Relaxed surfaces of Pd3Nb (P63/mmc)

Miller indices refer to the conventional cell with roughly a = 5.5 Å, c = 4.6 Å. A slab's termination, or an adsorbate's site, needn't be the most stable one. Unless it was free, the lattice is the bulk crystal's, which may come from another functional.

A (0001) slab (6 Nb and 18 Pd atoms), relaxed in PBEsol:
24
Lattice="5.4791 0 0 -2.7396 4.7451 0 0 0 26.3138" pbc="T T F"
Pd 1.387 0.801 7.43
Pd 4.092 0.801 7.43
Pd 2.74 3.143 7.43
Nb 0 3.163 7.562
Nb 2.74 1.582 9.628
Pd 0 1.59 9.725
Pd -1.362 3.95 9.725
Pd 1.362 3.95 9.725
Pd 1.383 0.798 12.005
Pd 4.096 0.798 12.005
Pd 2.74 3.148 12.005
Nb 0 3.163 12.016
Pd 0 1.597 14.309
Nb 2.74 1.582 14.298
Pd -1.357 3.947 14.309
Pd 1.357 3.947 14.309
Pd 1.377 0.795 16.589
Pd 4.102 0.795 16.589
Pd 2.74 3.155 16.589
Nb 0 3.163 16.686
Nb 2.74 1.582 18.752
Pd 0 1.602 18.884
Pd -1.352 3.944 18.884
Pd 1.352 3.944 18.884

A (10-10) slab (6 Nb and 18 Pd atoms), relaxed in PBEsol:
24
Lattice="4.6135 0 0 0 5.4791 0 0 0 27.4212" pbc="T T F"
Pd 1.153 1.356 7.424
Pd 1.153 4.123 7.424
Pd 3.46 2.74 8.12
Nb 3.46 0 8.241
Nb 1.153 2.74 9.644
Pd 1.153 0 9.801
Pd 3.46 1.382 10.532
Pd 3.46 4.097 10.532
Pd 1.153 1.386 12.139
Pd 1.153 4.093 12.139
Pd 3.46 0 12.922
Nb 3.46 2.74 12.955
Nb 1.153 0 14.466
Pd 1.153 2.74 14.499
Pd 3.46 1.353 15.282
Pd 3.46 4.126 15.282
Pd 1.153 1.357 16.889
Pd 1.153 4.122 16.889
Pd 3.46 2.74 17.62
Nb 3.46 0 17.777
Nb 1.153 2.74 19.18
Pd 1.153 0 19.301
Pd 3.46 1.384 19.997
Pd 3.46 4.095 19.997

A (20-21) slab (10 Nb and 30 Pd atoms), relaxed in PBEsol:
40
Lattice="5.4791 0 0 2.7396 10.3756 0 0 0 23.5821" pbc="T T F"
Pd 2.74 4.527 7.424
Pd 4.111 9.845 7.426
Pd 6.847 9.845 7.426
Nb 5.479 4.636 7.588
Pd 5.479 1.924 7.742
Pd 4.106 6.969 7.711
Pd 6.852 6.969 7.711
Nb 2.74 1.699 7.862
Nb 5.479 8.682 9.375
Pd 1.378 3.464 9.535
Pd 4.101 3.464 9.535
Pd 2.74 8.657 9.509
Nb 2.74 5.907 9.743
Pd 1.374 0.709 9.886
Pd 4.105 0.709 9.886
Pd 5.479 5.872 9.876
Nb 2.74 2.369 11.64
Pd 4.092 7.53 11.582
Pd 6.867 7.53 11.582
Pd 5.479 2.376 11.653
Nb 2.74 9.94 11.942
Pd 5.479 9.932 11.929
Pd 1.387 4.779 12
Pd 4.092 4.779 12
Pd 1.365 1.224 13.696
Pd 4.114 1.224 13.696
Pd 5.479 6.437 13.706
Nb 2.74 6.401 13.839
Pd 4.101 8.845 14.047
Pd 6.857 8.845 14.047
Pd 2.74 3.651 14.073
Nb 5.479 3.626 14.207
Nb 5.479 0.234 15.72
Pd 2.74 0.009 15.84
Pd 4.106 5.34 15.871
Pd 6.852 5.34 15.871
Nb 5.479 7.672 15.994
Pd 1.368 2.464 16.156
Pd 4.111 2.464 16.156
Pd 2.74 7.781 16.158

A (30-31) slab (14 Nb and 42 Pd atoms), relaxed in PBEsol:
56
Lattice="5.4791 0 0 2.7396 14.6313 0 0 0 24.5053" pbc="T T F"
Pd 5.479 14.551 7.447
Pd 1.369 2.372 7.453
Pd 4.11 2.372 7.453
Nb 5.479 0.082 7.626
Pd 4.111 9.595 8.121
Pd 6.848 9.595 8.121
Pd 2.74 12.074 8.104
Nb 5.479 11.851 8.261
Pd 2.74 4.323 8.848
Pd 1.364 6.764 8.82
Pd 4.115 6.764 8.82
Nb 5.479 4.322 8.957
Nb 2.74 1.642 9.591
Pd 5.479 1.614 9.743
Pd 4.12 13.831 9.696
Pd 6.838 13.831 9.696
Nb 5.479 8.682 10.195
Pd 2.74 8.717 10.339
Pd 4.113 11.158 10.396
Pd 6.845 11.158 10.396
Nb 2.74 6.029 10.951
Pd 1.384 3.545 11.137
Pd 4.095 3.545 11.137
Pd 5.479 5.973 11.109
Nb 5.479 13.046 11.924
Pd 2.74 13.054 11.934
Pd 1.389 0.851 11.963
Pd 4.09 0.851 11.963
Pd 4.09 7.878 12.543
Pd 6.868 7.878 12.543
Nb 2.74 10.313 12.581
Pd 5.479 10.305 12.572
Pd 5.479 2.755 13.396
Pd 1.384 5.183 13.368
Pd 4.095 5.183 13.368
Nb 2.74 2.699 13.555
Pd 4.106 12.202 14.109
Pd 6.853 12.202 14.109
Pd 2.74 0.012 14.166
Nb 5.479 0.046 14.31
Pd 5.479 7.114 14.762
Pd 4.099 9.528 14.81
Pd 6.859 9.528 14.81
Nb 2.74 7.087 14.914
Nb 5.479 4.407 15.548
Pd 1.364 1.964 15.685
Pd 4.115 1.964 15.685
Pd 2.74 4.405 15.657
Nb 2.74 11.508 16.244
Pd 5.479 11.286 16.401
Pd 4.108 13.765 16.384
Pd 6.85 13.765 16.384
Nb 5.479 8.646 16.879
Pd 1.369 6.357 17.052
Pd 4.11 6.357 17.052
Pd 2.74 8.808 17.059
